Relaxed structures from a DFT study of the etch step (*O)3SiF + HCl(g) + NH3(g) → (*O)2SiClF + *OH + NH3(g) (HCl breaking the Si-O back bond, with NH3 as the proton's relay) on α-cristobalite SiO2(101) with 4.9 single silanols per nm²

They can include metastable forms, forms that only their symmetry keeps from distorting, and reference structures, such as a clean host or a free molecule. Many lattices were held, and may come from another functional. Learned potentials proposed many of the starting structures, and made any amorphous part.

A slab (1 Cl, 1 F, 19 H, 1 N, 63 O and 32 Si atoms), relaxed in r2SCAN+rVV10 with the first 40 atoms held:
117
Lattice="12.8567 0 0 -2.0524 12.6918 0 0 0 25" pbc="T T F"
H 7.08 2.814 6
H 3.353 5.987 6
H -0.375 9.16 6
H 8.755 12.333 6
H 1.73 0.184 6.474
H 10.859 3.357 6.474
H 7.132 6.53 6.474
H 3.405 9.703 6.474
O 5.86 1.102 7.332
O 2.133 4.275 7.332
O 11.262 7.448 7.332
O 7.535 10.621 7.332
Si 6.589 2.542 7.355
Si 2.862 5.715 7.355
Si -0.866 8.888 7.355
Si 8.264 12.061 7.355
Si 2.254 0.295 7.843
O 9.267 0.518 7.774
Si 11.383 3.467 7.843
O 5.539 3.691 7.774
Si 7.656 6.64 7.843
O 1.812 6.864 7.774
Si 3.929 9.813 7.843
O 10.941 10.037 7.774
O 0 2.816 7.898
O 9.129 5.989 7.898
O 5.402 9.162 7.898
O 1.675 12.335 7.898
Si 5.232 0.017 8.345
O 2.383 1.84 8.29
Si 1.505 3.19 8.345
O 11.512 5.013 8.29
Si 10.634 6.363 8.345
O 7.785 8.186 8.29
Si 6.907 9.536 8.345
O 4.058 11.358 8.29
O 7.806 2.577 8.414
O 4.078 5.75 8.414
O 0.351 8.923 8.414
O 9.481 12.096 8.414
Si 5.374 4.898 8.832
Si 9.099 1.711 8.87
O 10.405 2.671 8.87
O 6.686 5.841 8.871
Si 1.652 8.065 8.852
O 2.955 9.02 8.868
Si 10.783 11.24 8.854
O -0.771 12.196 8.865
O 5.277 0.697 9.797
O 1.584 3.811 9.835
O 10.682 6.96 9.845
O 6.85 10.216 9.804
O 5.119 4.327 10.32
O 1.473 7.476 10.346
O 8.9 1.152 10.385
O 10.62 10.674 10.358
O 0.283 2.014 11.225
Si 4.915 0.32 11.316
Si 1.041 3.436 11.302
Si 6.486 9.881 11.338
O 2.239 11.522 11.34
O 9.482 5.225 11.416
Si 10.216 6.67 11.359
O 5.862 8.393 11.4
O 7.265 3.779 11.735
O 3.784 1.373 11.816
Si 5.793 4.453 11.77
O -0.006 4.567 11.772
O 3.64 6.991 11.818
Si 2.139 7.586 11.821
O 9.163 7.779 11.827
O -0.062 10.286 11.832
Si -1.586 10.81 11.84
O 10.987 0.658 11.919
Si 9.49 1.245 11.897
O 5.374 10.916 11.908
O 7.871 10.02 12.142
O 6.247 0.476 12.204
Si 12.504 1.017 12.342
Si 8.724 4.152 12.337
O 5.955 5.955 12.321
O 2.216 9.113 12.329
Si 1.444 10.531 12.348
O 9.572 2.788 12.407
O 2.254 3.415 12.379
O 11.484 6.713 12.359
Si 5.117 7.352 12.389
O -1.562 12.34 12.356
Si 3.586 2.624 12.808
O 4.878 3.603 12.805
Si -0.115 5.801 12.805
O 1.219 6.707 12.825
Si 9.005 9.073 12.789
O 10.397 9.896 12.841
O 8.583 0.453 12.985
Si 5.265 12.106 13.009
H 6.559 1.859 13.564
O -0.21 1.675 13.82
O 1.406 11.168 13.842
O 8.511 4.64 13.89
O 5.051 7.871 13.91
H 12.361 2.584 13.97
H 8.279 5.567 14.038
O 8.587 8.517 14.249
H 5.404 8.742 14.17
O -0.366 5.1 14.252
H 2.262 11.301 14.267
F 4.216 12.112 14.271
O 3.58 2.138 14.369
N 6.608 2.261 14.52
H 7.118 3.156 14.493
H 2.952 1.448 14.61
H 7.982 9.119 14.716
Cl 6.396 10.731 14.681
H 5.635 2.388 14.826
H -0.453 5.658 15.028
H 7.089 1.592 15.121

A slab (1 Cl, 1 F, 19 H, 1 N, 63 O and 32 Si atoms), relaxed in r2SCAN+rVV10 with the first 40 atoms held:
117
Lattice="12.8567 0 0 -2.0524 12.6918 0 0 0 25" pbc="T T F"
H 7.08 2.814 6
H 3.353 5.987 6
H -0.375 9.16 6
H 8.755 12.333 6
H 1.73 0.184 6.474
H 10.859 3.357 6.474
H 7.132 6.53 6.474
H 3.405 9.703 6.474
O 5.86 1.102 7.332
O 2.133 4.275 7.332
O 11.262 7.448 7.332
O 7.535 10.621 7.332
Si 6.589 2.542 7.355
Si 2.862 5.715 7.355
Si -0.866 8.888 7.355
Si 8.264 12.061 7.355
Si 2.254 0.295 7.843
O 9.267 0.518 7.774
Si 11.383 3.467 7.843
O 5.539 3.691 7.774
Si 7.656 6.64 7.843
O 1.812 6.864 7.774
Si 3.929 9.813 7.843
O 10.941 10.037 7.774
O 0 2.816 7.898
O 9.129 5.989 7.898
O 5.402 9.162 7.898
O 1.675 12.335 7.898
Si 5.232 0.017 8.345
O 2.383 1.84 8.29
Si 1.505 3.19 8.345
O 11.512 5.013 8.29
Si 10.634 6.363 8.345
O 7.785 8.186 8.29
Si 6.907 9.536 8.345
O 4.058 11.358 8.29
O 7.806 2.577 8.414
O 4.078 5.75 8.414
O 0.351 8.923 8.414
O 9.481 12.096 8.414
Si 5.375 4.893 8.844
Si 10.782 11.241 8.848
Si 9.098 1.713 8.867
O 10.407 2.666 8.869
O 6.683 5.845 8.868
Si 1.652 8.067 8.851
O 2.958 9.019 8.867
O -0.771 12.193 8.868
O 5.296 0.71 9.788
O 1.548 3.815 9.833
O 10.712 6.957 9.842
O 6.857 10.192 9.827
O 5.142 4.323 10.336
O 10.595 10.668 10.349
O 8.886 1.143 10.374
O 1.456 7.511 10.353
O 0.18 2.069 11.231
Si 4.775 0.467 11.288
Si 0.921 3.507 11.283
O 9.365 5.191 11.262
Si 10.145 6.61 11.306
O 5.803 8.339 11.349
Si 6.491 9.797 11.342
O 2.183 11.627 11.324
O 3.535 1.483 11.588
O -0.105 4.684 11.673
O 9.089 7.754 11.712
Si 5.701 4.421 11.845
O -0.086 10.338 11.841
Si -1.615 10.834 11.826
Si 9.443 1.273 11.889
O 7.185 3.79 11.924
O 3.54 7.033 11.917
Si 2.05 7.653 11.853
O 10.927 0.649 11.966
O 5.491 10.859 12.069
O 7.836 9.906 12.222
O 5.99 0.767 12.277
Si 12.442 1.044 12.342
Si 8.697 4.185 12.343
O 2.179 9.193 12.329
Si 1.423 10.619 12.331
O -1.607 12.369 12.322
O 9.533 2.81 12.373
O 2.083 3.511 12.411
O 5.849 5.941 12.372
O 11.31 6.663 12.42
Si 5.047 7.345 12.391
Si 3.39 2.621 12.731
Si 9.044 8.983 12.748
O 4.679 3.601 12.797
Si -0.21 5.835 12.816
O 1.071 6.817 12.826
O 10.379 9.888 12.823
O 8.529 0.468 12.963
H 6.045 1.303 13.142
Si 5.718 11.806 13.35
O 12.471 1.734 13.813
O 8.776 4.806 13.845
O 1.398 11.296 13.822
O 5.009 7.991 13.877
H 8.587 5.743 13.98
H 3.157 0.931 14.158
O 3.193 1.898 14.182
H 0.469 1.987 14.18
O 8.722 8.293 14.192
F 4.361 11.875 14.178
O -0.313 5.211 14.303
H 5.828 8.293 14.282
H 2.243 11.259 14.286
H 6.839 2.928 14.495
H 11.838 4.577 14.46
N 6.32 2.061 14.6
Cl 6.863 10.975 14.859
H 5.412 2.299 14.989
H 8.835 8.834 14.977
H 6.812 1.5 15.288

A slab (1 Cl, 1 F, 19 H, 1 N, 63 O and 32 Si atoms), relaxed in r2SCAN+rVV10 with the first 40 atoms held:
117
Lattice="12.8567 0 0 -2.0524 12.6918 0 0 0 25" pbc="T T F"
H 7.08 2.814 6
H 3.353 5.987 6
H -0.375 9.16 6
H 8.755 12.333 6
H 1.73 0.184 6.474
H 10.859 3.357 6.474
H 7.132 6.53 6.474
H 3.405 9.703 6.474
O 5.86 1.102 7.332
O 2.133 4.275 7.332
O 11.262 7.448 7.332
O 7.535 10.621 7.332
Si 6.589 2.542 7.355
Si 2.862 5.715 7.355
Si -0.866 8.888 7.355
Si 8.264 12.061 7.355
Si 2.254 0.295 7.843
O 9.267 0.518 7.774
Si 11.383 3.467 7.843
O 5.539 3.691 7.774
Si 7.656 6.64 7.843
O 1.812 6.864 7.774
Si 3.929 9.813 7.843
O 10.941 10.037 7.774
O 0 2.816 7.898
O 9.129 5.989 7.898
O 5.402 9.162 7.898
O 1.675 12.335 7.898
Si 5.232 0.017 8.345
O 2.383 1.84 8.29
Si 1.505 3.19 8.345
O 11.512 5.013 8.29
Si 10.634 6.363 8.345
O 7.785 8.186 8.29
Si 6.907 9.536 8.345
O 4.058 11.358 8.29
O 7.806 2.577 8.414
O 4.078 5.75 8.414
O 0.351 8.923 8.414
O 9.481 12.096 8.414
Si 9.108 1.726 8.845
Si 5.374 4.891 8.849
Si 1.652 8.066 8.847
Si 10.778 11.235 8.85
O 10.414 2.673 8.867
O 6.68 5.843 8.865
O 2.952 9.025 8.865
O -0.775 12.191 8.868
O 5.253 0.639 9.838
O 1.52 3.816 9.833
O 10.702 6.994 9.826
O 6.926 10.179 9.829
O 5.144 4.293 10.329
O 1.47 7.479 10.338
O 10.555 10.638 10.333
O 8.93 1.169 10.355
O 9.286 5.295 11.22
Si 4.623 0.403 11.303
O 0.175 2.143 11.339
Si 0.913 3.588 11.307
Si 10.057 6.714 11.275
O 5.559 8.482 11.275
Si 6.327 9.901 11.301
O 1.763 11.695 11.299
O 9.025 7.914 11.597
O 3.626 1.613 11.678
O -0.117 4.773 11.665
O 5.301 11.092 11.692
Si 5.728 4.48 11.829
Si 2.014 7.674 11.849
Si 11.102 10.793 11.848
Si 9.452 1.387 11.866
O 7.192 3.814 11.922
O 3.479 7.033 12.033
O -0.278 10.158 11.98
O 10.912 0.733 12.104
O 5.881 6.043 12.197
O 2.134 9.239 12.243
O -1.623 12.359 12.237
O 9.56 2.923 12.335
Si 8.681 4.296 12.35
Si 1.239 10.578 12.347
O 5.817 0.4 12.403
Si 12.47 1.047 12.383
O 2.104 3.633 12.401
O 11.21 6.737 12.41
Si 5.018 7.398 12.36
O 7.518 9.928 12.394
O 8.443 0.563 12.839
Si 3.417 2.777 12.79
O 4.715 3.731 12.844
Si -0.303 5.927 12.798
O 0.977 6.919 12.828
Si 8.811 9.018 12.76
O 10.091 10.015 12.843
Si 5.104 12.281 12.758
O 8.759 5.107 13.741
O 1.374 11.231 13.831
O 12.587 1.593 13.923
O 5.132 7.994 13.861
O 3.037 2.148 14.242
H 8.729 7.345 14.234
H 6.016 8.089 14.236
O 8.487 8.282 14.169
F 4.956 11.68 14.211
H 0.621 1.78 14.251
O -0.498 5.291 14.274
H 8.496 4.567 14.54
H 1.69 10.658 14.535
H 9.6 0.54 14.649
H 3.676 1.568 14.667
H 0.282 5.249 14.831
H 10.903 1.541 14.943
N 10.014 1.188 15.322
H 9.264 1.993 15.498
Cl 7.894 3.129 15.789
H 10.187 0.703 16.198

A slab (1 Cl, 1 F, 19 H, 1 N, 63 O and 32 Si atoms), relaxed in r2SCAN+rVV10 with the first 40 atoms held:
117
Lattice="12.8567 0 0 -2.0524 12.6918 0 0 0 25" pbc="T T F"
H 7.08 2.814 6
H 3.353 5.987 6
H -0.375 9.16 6
H 8.755 12.333 6
H 1.73 0.184 6.474
H 10.859 3.357 6.474
H 7.132 6.53 6.474
H 3.405 9.703 6.474
O 5.86 1.102 7.332
O 2.133 4.275 7.332
O 11.262 7.448 7.332
O 7.535 10.621 7.332
Si 6.589 2.542 7.355
Si 2.862 5.715 7.355
Si -0.866 8.888 7.355
Si 8.264 12.061 7.355
Si 2.254 0.295 7.843
O 9.267 0.518 7.774
Si 11.383 3.467 7.843
O 5.539 3.691 7.774
Si 7.656 6.64 7.843
O 1.812 6.864 7.774
Si 3.929 9.813 7.843
O 10.941 10.037 7.774
O 0 2.816 7.898
O 9.129 5.989 7.898
O 5.402 9.162 7.898
O 1.675 12.335 7.898
Si 5.232 0.017 8.345
O 2.383 1.84 8.29
Si 1.505 3.19 8.345
O 11.512 5.013 8.29
Si 10.634 6.363 8.345
O 7.785 8.186 8.29
Si 6.907 9.536 8.345
O 4.058 11.358 8.29
O 7.806 2.577 8.414
O 4.078 5.75 8.414
O 0.351 8.923 8.414
O 9.481 12.096 8.414
Si 9.108 1.725 8.844
Si 5.374 4.891 8.848
Si 1.652 8.066 8.847
O 10.414 2.673 8.868
O 6.681 5.843 8.865
O 2.952 9.025 8.866
Si 10.777 11.235 8.85
O -0.775 12.191 8.868
O 5.251 0.636 9.84
O 1.523 3.812 9.836
O 10.707 6.991 9.827
O 6.928 10.18 9.829
O 5.139 4.293 10.325
O 1.472 7.476 10.337
O 10.555 10.64 10.336
O 8.925 1.163 10.35
O 9.312 5.282 11.23
Si 4.628 0.396 11.309
O 0.188 2.13 11.339
Si 0.924 3.576 11.312
Si 10.071 6.706 11.279
O 5.57 8.471 11.267
Si 6.332 9.893 11.3
O 1.769 11.687 11.303
O 9.032 7.9 11.602
O 3.634 1.605 11.692
O -0.11 4.757 11.677
O 5.298 11.075 11.699
Si 5.739 4.476 11.818
Si 2.023 7.667 11.846
Si 9.456 1.369 11.859
O 7.203 3.807 11.886
Si 11.107 10.786 11.85
O 3.489 7.025 12.023
O -0.274 10.149 11.974
O 10.919 0.717 12.081
O 5.895 6.037 12.192
O 2.14 9.231 12.244
O 9.565 2.903 12.335
Si 8.686 4.276 12.341
Si 1.243 10.569 12.348
O -1.618 12.35 12.252
O 5.826 0.392 12.404
Si 12.47 1.037 12.379
O 2.112 3.616 12.408
O 11.225 6.733 12.413
Si 5.027 7.389 12.353
O 7.525 9.917 12.391
O 8.458 0.536 12.833
Si 3.436 2.775 12.8
O 4.731 3.732 12.839
Si -0.291 5.919 12.801
O 0.993 6.906 12.828
Si 8.817 9.009 12.761
O 10.096 10.005 12.844
Si 5.109 12.268 12.762
O 8.743 5.075 13.744
O 1.368 11.215 13.834
O 12.558 1.594 13.918
O 5.138 7.986 13.853
H 8.725 7.334 14.23
H 6.021 8.086 14.23
O 8.492 8.273 14.171
F 4.963 11.671 14.217
H 0.586 1.784 14.26
O 3.082 2.169 14.266
O -0.487 5.292 14.282
H 8.399 4.528 14.502
H 1.696 10.65 14.537
H 9.6 0.505 14.661
H 3.776 1.701 14.74
H 0.297 5.243 14.833
H 10.823 1.61 14.905
N 9.955 1.222 15.297
H 9.136 1.968 15.4
Cl 7.636 2.972 15.561
H 10.148 0.809 16.204

A slab (1 Cl, 1 F, 19 H, 1 N, 63 O and 32 Si atoms), relaxed in r2SCAN+rVV10 with the first 40 atoms held:
117
Lattice="12.8567 0 0 -2.0524 12.6918 0 0 0 25" pbc="T T F"
H 7.08 2.814 6
H 3.353 5.987 6
H -0.375 9.16 6
H 8.755 12.333 6
H 1.73 0.184 6.474
H 10.859 3.357 6.474
H 7.132 6.53 6.474
H 3.405 9.703 6.474
O 5.86 1.102 7.332
O 2.133 4.275 7.332
O 11.262 7.448 7.332
O 7.535 10.621 7.332
Si 6.589 2.542 7.355
Si 2.862 5.715 7.355
Si -0.866 8.888 7.355
Si 8.264 12.061 7.355
Si 2.254 0.295 7.843
O 9.267 0.518 7.774
Si 11.383 3.467 7.843
O 5.539 3.691 7.774
Si 7.656 6.64 7.843
O 1.812 6.864 7.774
Si 3.929 9.813 7.843
O 10.941 10.037 7.774
O 0 2.816 7.898
O 9.129 5.989 7.898
O 5.402 9.162 7.898
O 1.675 12.335 7.898
Si 5.232 0.017 8.345
O 2.383 1.84 8.29
Si 1.505 3.19 8.345
O 11.512 5.013 8.29
Si 10.634 6.363 8.345
O 7.785 8.186 8.29
Si 6.907 9.536 8.345
O 4.058 11.358 8.29
O 7.806 2.577 8.414
O 4.078 5.75 8.414
O 0.351 8.923 8.414
O 9.481 12.096 8.414
Si 9.103 1.727 8.842
Si 5.373 4.891 8.847
O 10.416 2.666 8.87
O 6.68 5.843 8.865
Si 1.65 8.064 8.857
O 2.953 9.023 8.865
Si 10.777 11.238 8.855
O -0.772 12.188 8.869
O 5.269 0.635 9.837
O 1.589 3.796 9.832
O 10.711 6.982 9.834
O 6.918 10.166 9.835
O 5.13 4.29 10.321
O 8.867 1.195 10.354
O 1.458 7.505 10.359
O 10.538 10.691 10.357
O 9.243 5.276 11.16
Si 4.632 0.381 11.294
O 0.17 2.136 11.298
Si 0.956 3.562 11.288
Si 10.051 6.678 11.274
O 5.505 8.492 11.282
Si 6.314 9.888 11.305
O 1.802 11.653 11.281
O -0.072 4.766 11.564
O 9.035 7.888 11.607
O 3.61 1.571 11.654
O 5.325 11.111 11.704
Si 5.686 4.483 11.828
Si 9.421 1.403 11.851
O 7.157 3.824 11.931
Si 1.949 7.662 11.897
Si 11.057 10.835 11.884
O 10.878 0.731 11.998
O -0.314 10.222 12
O 3.428 7.049 12.084
O 5.831 6.047 12.195
Si 8.65 4.306 12.321
O 2.043 9.221 12.336
O 5.817 0.397 12.404
Si 12.411 1.097 12.363
O 9.535 2.933 12.358
O 2.098 3.56 12.427
O 11.175 6.628 12.438
Si 4.973 7.406 12.377
O 7.504 9.887 12.395
Si 1.212 10.601 12.361
O -1.706 12.386 12.353
Si 3.425 2.706 12.807
O 4.685 3.718 12.834
Si -0.32 5.813 12.782
O 0.908 6.87 12.842
Si 8.802 8.991 12.768
Si 5.106 12.29 12.77
O 8.424 0.609 12.869
O 10.065 10.007 12.856
O 8.689 5.139 13.7
O 1.35 11.354 13.804
O 12.453 1.724 13.876
O 5.129 8.002 13.873
H -0.203 2.667 14.005
O -0.398 4.936 14.131
H 8.671 7.303 14.215
H 6.021 8.094 14.231
O 8.482 8.254 14.176
F 4.966 11.702 14.229
H 3.235 1.051 14.286
O 3.248 2.014 14.255
H 9.133 4.788 14.52
H 1.475 10.809 14.585
H 9.328 1.096 14.718
H 11.714 4.917 14.772
H 10.992 1.323 14.855
N 10.082 1.37 15.354
H 9.989 2.403 15.66
Cl 10.198 4.251 16.086
H 10.087 0.761 16.167

A slab (1 Cl, 1 F, 19 H, 1 N, 63 O and 32 Si atoms), relaxed in r2SCAN+rVV10 with the first 40 atoms held:
117
Lattice="12.8567 0 0 -2.0524 12.6918 0 0 0 25" pbc="T T F"
H 7.08 2.814 6
H 3.353 5.987 6
H -0.375 9.16 6
H 8.755 12.333 6
H 1.73 0.184 6.474
H 10.859 3.357 6.474
H 7.132 6.53 6.474
H 3.405 9.703 6.474
O 5.86 1.102 7.332
O 2.133 4.275 7.332
O 11.262 7.448 7.332
O 7.535 10.621 7.332
Si 6.589 2.542 7.355
Si 2.862 5.715 7.355
Si -0.866 8.888 7.355
Si 8.264 12.061 7.355
Si 2.254 0.295 7.843
O 9.267 0.518 7.774
Si 11.383 3.467 7.843
O 5.539 3.691 7.774
Si 7.656 6.64 7.843
O 1.812 6.864 7.774
Si 3.929 9.813 7.843
O 10.941 10.037 7.774
O 0 2.816 7.898
O 9.129 5.989 7.898
O 5.402 9.162 7.898
O 1.675 12.335 7.898
Si 5.232 0.017 8.345
O 2.383 1.84 8.29
Si 1.505 3.19 8.345
O 11.512 5.013 8.29
Si 10.634 6.363 8.345
O 7.785 8.186 8.29
Si 6.907 9.536 8.345
O 4.058 11.358 8.29
O 7.806 2.577 8.414
O 4.078 5.75 8.414
O 0.351 8.923 8.414
O 9.481 12.096 8.414
Si 1.648 8.067 8.847
Si 10.778 11.234 8.847
Si 9.111 1.724 8.851
O 10.409 2.681 8.868
Si 5.37 4.892 8.851
O 6.682 5.839 8.869
O 2.956 9.019 8.865
O -0.774 12.189 8.867
O 5.289 0.641 9.832
O 1.501 3.842 9.82
O 10.719 6.99 9.827
O 6.927 10.139 9.849
O 5.112 4.319 10.339
O 1.425 7.506 10.337
O 10.55 10.621 10.321
O 8.967 1.168 10.37
O 9.253 5.334 11.22
Si 4.647 0.368 11.284
O 0.176 2.128 11.282
Si 0.914 3.571 11.301
Si 10.091 6.724 11.281
O 5.571 8.456 11.35
Si 6.359 9.864 11.333
O 1.841 11.633 11.262
O 3.622 1.553 11.64
O 9.061 7.925 11.606
O -0.126 4.726 11.722
O 5.354 11.077 11.727
Si 5.676 4.454 11.847
Si -1.717 10.804 11.817
Si 9.496 1.389 11.885
O 7.161 3.812 11.89
O 3.443 7.001 11.947
Si 1.972 7.662 11.85
O -0.247 10.15 11.919
O 10.952 0.767 12.152
O -1.579 12.365 12.177
O 9.536 2.943 12.335
O 2.146 3.61 12.344
Si 8.649 4.295 12.289
O 5.816 6 12.308
O 2.142 9.213 12.297
Si 1.258 10.567 12.346
O 5.835 0.384 12.395
Si 12.534 1.061 12.402
O 11.207 6.687 12.436
Si 4.951 7.366 12.388
O 7.555 9.901 12.421
Si 3.399 2.695 12.777
O 0.952 6.905 12.827
Si 8.88 9.034 12.762
O 10.139 10.043 12.838
Si 5.129 12.282 12.76
O 8.424 0.626 12.857
O 4.732 3.618 12.859
Si -0.298 5.878 12.866
O 8.642 4.919 13.798
O 1.38 11.165 13.844
O 0.084 1.576 13.871
H 8.614 5.876 13.943
O 5.067 7.91 13.912
H 1.142 12.082 14.023
O 8.699 8.169 14.129
O 3.106 1.979 14.202
H 4.466 8.607 14.192
F 4.977 11.711 14.228
H 2.16 1.932 14.418
O -0.36 5.332 14.362
H 8.156 1.837 14.511
H 12.298 2 14.499
H 11.933 4.611 14.703
H 8.056 3.465 14.915
H 8.451 8.609 14.946
N 8.281 2.523 15.262
H 9.343 2.574 15.52
Cl 11.134 2.916 15.806
H 7.71 2.277 16.064

A slab (1 F, 15 H, 63 O and 32 Si atoms), relaxed in r2SCAN+rVV10 with the first 40 atoms held:
111
Lattice="12.8567 0 0 -2.0524 12.6918 0 0 0 25" pbc="T T F"
H 7.08 2.814 6
H 3.353 5.987 6
H -0.375 9.16 6
H 8.755 12.333 6
H 1.73 0.184 6.474
H 10.859 3.357 6.474
H 7.132 6.53 6.474
H 3.405 9.703 6.474
O 5.86 1.102 7.332
O 2.133 4.275 7.332
O 11.262 7.448 7.332
O 7.535 10.621 7.332
Si 6.589 2.542 7.355
Si 2.862 5.715 7.355
Si -0.866 8.888 7.355
Si 8.264 12.061 7.355
Si 2.254 0.295 7.843
O 9.267 0.518 7.774
Si 11.383 3.467 7.843
O 5.539 3.691 7.774
Si 7.656 6.64 7.843
O 1.812 6.864 7.774
Si 3.929 9.813 7.843
O 10.941 10.037 7.774
O 0 2.816 7.898
O 9.129 5.989 7.898
O 5.402 9.162 7.898
O 1.675 12.335 7.898
Si 5.232 0.017 8.345
O 2.383 1.84 8.29
Si 1.505 3.19 8.345
O 11.512 5.013 8.29
Si 10.634 6.363 8.345
O 7.785 8.186 8.29
Si 6.907 9.536 8.345
O 4.058 11.358 8.29
O 7.806 2.577 8.414
O 4.078 5.75 8.414
O 0.351 8.923 8.414
O 9.481 12.096 8.414
Si 9.109 1.723 8.848
O 10.41 2.678 8.865
Si 5.378 4.892 8.854
O 6.68 5.848 8.865
Si 1.649 8.065 8.854
O 2.953 9.02 8.867
Si 10.777 11.237 8.85
O -0.772 12.189 8.868
O 5.257 0.628 9.84
O 1.538 3.838 9.82
O 10.671 7.016 9.817
O 6.902 10.165 9.834
O 5.194 4.301 10.347
O 10.541 10.666 10.342
O 8.941 1.156 10.352
O 1.44 7.495 10.352
O 0.137 2.129 11.226
O 9.189 5.354 11.197
Si 9.988 6.763 11.25
Si 4.602 0.4 11.293
Si 0.877 3.569 11.261
O 5.465 8.531 11.311
Si 6.268 9.935 11.3
O 1.755 11.681 11.302
O 3.59 1.616 11.615
O -0.172 4.75 11.599
O 8.975 7.97 11.585
O 5.273 11.161 11.66
Si 9.444 1.397 11.874
Si 5.679 4.523 11.879
Si 1.923 7.667 11.889
Si 11.059 10.84 11.865
O -0.33 10.188 12.012
O 10.904 0.767 12.13
O 7.154 3.911 12.121
O 3.395 7.047 12.092
O 9.564 2.964 12.24
O 5.791 6.09 12.237
O 2.03 9.225 12.316
O -1.647 12.398 12.27
O 5.766 0.43 12.42
Si 12.461 1.104 12.373
O 2.039 3.613 12.387
Si 8.694 4.321 12.351
O 11.144 6.755 12.383
Si 4.928 7.448 12.401
O 7.45 9.956 12.401
Si 1.19 10.602 12.369
Si -0.402 5.879 12.741
O 8.379 0.647 12.829
Si 3.358 2.751 12.751
O 4.636 3.736 12.837
O 0.876 6.866 12.832
Si 8.756 9.07 12.757
O 10.034 10.062 12.844
Si 5.078 12.328 12.756
O -0.159 1.799 13.829
O 8.915 5.028 13.805
O 1.338 11.324 13.823
O 5.043 8.041 13.901
H 0.751 1.766 14.161
O 2.994 2.042 14.173
H 9.817 4.979 14.155
O -0.763 5.159 14.158
H 8.69 7.4 14.247
H 5.922 8.235 14.249
O 8.437 8.328 14.165
F 4.921 11.691 14.188
H -0.399 4.278 14.312
H 3.458 1.227 14.393
H 1.424 10.76 14.595

A slab (1 Cl, 1 F, 16 H, 63 O and 32 Si atoms), relaxed in r2SCAN+rVV10 with the first 40 atoms held:
113
Lattice="12.8567 0 0 -2.0524 12.6918 0 0 0 25" pbc="T T F"
H 7.08 2.814 6
H 3.353 5.987 6
H -0.375 9.16 6
H 8.755 12.333 6
H 1.73 0.184 6.474
H 10.859 3.357 6.474
H 7.132 6.53 6.474
H 3.405 9.703 6.474
O 5.86 1.102 7.332
O 2.133 4.275 7.332
O 11.262 7.448 7.332
O 7.535 10.621 7.332
Si 6.589 2.542 7.355
Si 2.862 5.715 7.355
Si -0.866 8.888 7.355
Si 8.264 12.061 7.355
Si 2.254 0.295 7.843
O 9.267 0.518 7.774
Si 11.383 3.467 7.843
O 5.539 3.691 7.774
Si 7.656 6.64 7.843
O 1.812 6.864 7.774
Si 3.929 9.813 7.843
O 10.941 10.037 7.774
O 0 2.816 7.898
O 9.129 5.989 7.898
O 5.402 9.162 7.898
O 1.675 12.335 7.898
Si 5.232 0.017 8.345
O 2.383 1.84 8.29
Si 1.505 3.19 8.345
O 11.512 5.013 8.29
Si 10.634 6.363 8.345
O 7.785 8.186 8.29
Si 6.907 9.536 8.345
O 4.058 11.358 8.29
O 7.806 2.577 8.414
O 4.078 5.75 8.414
O 0.351 8.923 8.414
O 9.481 12.096 8.414
Si 5.38 4.894 8.85
Si 9.106 1.72 8.852
O 10.408 2.672 8.868
O 6.679 5.85 8.862
Si 1.649 8.065 8.854
O 2.952 9.023 8.864
Si 10.779 11.237 8.852
O -0.772 12.19 8.864
O 1.523 3.851 9.814
O 10.652 7.039 9.809
O 6.964 10.149 9.827
O 5.265 0.617 9.853
O 5.204 4.298 10.338
O 10.563 10.67 10.346
O 8.902 1.128 10.354
O 1.448 7.495 10.351
H 5.395 11.983 10.768
O 0.028 2.227 11.225
Si 0.821 3.639 11.245
O 9.08 5.498 11.218
Si 9.941 6.869 11.243
Si 4.566 0.502 11.308
Si 6.229 10.012 11.261
O 5.409 8.624 11.358
O 5.198 11.261 11.379
O 1.73 11.787 11.398
O 3.54 1.737 11.533
O -0.195 4.859 11.545
O 8.972 8.117 11.556
Si 9.403 1.482 11.867
Si 5.662 4.577 11.869
Si 1.91 7.713 11.89
Si 11.045 10.914 11.873
O 9.563 3.072 12.077
O 3.375 7.09 12.134
O -0.347 10.28 12.089
O 10.84 0.826 12.168
O 7.126 3.954 12.159
O 5.782 6.153 12.169
O -1.683 12.49 12.207
Si 8.669 4.396 12.335
O 2.014 9.28 12.267
O 5.698 0.664 12.448
Si 12.403 1.175 12.369
O 1.965 3.666 12.388
O 11.096 6.832 12.378
Si 4.912 7.497 12.419
O 7.38 10.071 12.397
Si 1.19 10.658 12.424
Si 3.315 2.836 12.714
Si -0.44 5.958 12.713
Si 8.701 9.2 12.738
O 4.583 3.832 12.816
O 0.837 6.945 12.833
O 8.325 0.855 12.887
O 9.981 10.188 12.852
Si 6.89 0.506 13.5
O -0.186 1.841 13.832
O 8.94 5.004 13.819
O 5.059 8.022 13.939
O 1.382 11.29 13.909
O 2.981 2.125 14.138
H 9.86 4.985 14.122
O -0.81 5.206 14.112
O 8.36 8.442 14.134
F 4.858 11.764 14.146
H 0.721 1.774 14.165
H 5.938 8.274 14.248
H -0.391 4.356 14.293
H 8.74 7.57 14.29
H 3.676 1.623 14.578
H 1.526 10.684 14.641
Cl 6.496 1.787 15.033
